Relaxed crystal structures

K3O(NO2) (I4cm), relaxed in PBE:
{"group": "I4cm", "cell": {"a": 7.317, "c": 10.543}, "sites": [["K", "4a", 0, 0, 0], ["K", "8c", 0.1911, 0.6911, 0.2573], ["N", "4b", 0.5, 0, 0.0315], ["O", "4a", 0, 0, 0.2464], ["O", "8c", 0.104, 0.604, 0.9665]]}

K3MoN3 (C2/m), relaxed in PBE:
{"group": "C2/m", "cell": {"a": 7.34, "b": 11.683, "c": 6.889, "beta": 100.87}, "sites": [["K", "4g", 0, 0.267, 0], ["K", "4h", 0, 0.2003, 0.5], ["K", "4i", 0.6281, 0, 0.3553], ["Mo", "4i", 0.1632, 0, 0.149], ["N", "4i", 0.1036, 0, 0.8578], ["N", "8j", 0.2805, 0.1274, 0.2622]]}

K2CrTiN4 (I-4), relaxed in PBE:
{"group": "I-4", "cell": {"a": 5.676, "c": 8.26}, "sites": [["K", "2b", 0, 0, 0.5], ["K", "2d", 0, 0.5, 0.75], ["Ti", "2a", 0, 0, 0], ["Cr", "2c", 0, 0.5, 0.25], ["N", "8g", 0.0861, 0.2635, 0.1302]]}

KNa2Sb (Fm-3m), relaxed in PBE:
{"group": "Fm-3m", "cell": {"a": 7.798}, "sites": [["Sb", "4a", 0, 0, 0], ["K", "4b", 0.5, 0.5, 0.5], ["Na", "8c", 0.25, 0.25, 0.25]]}
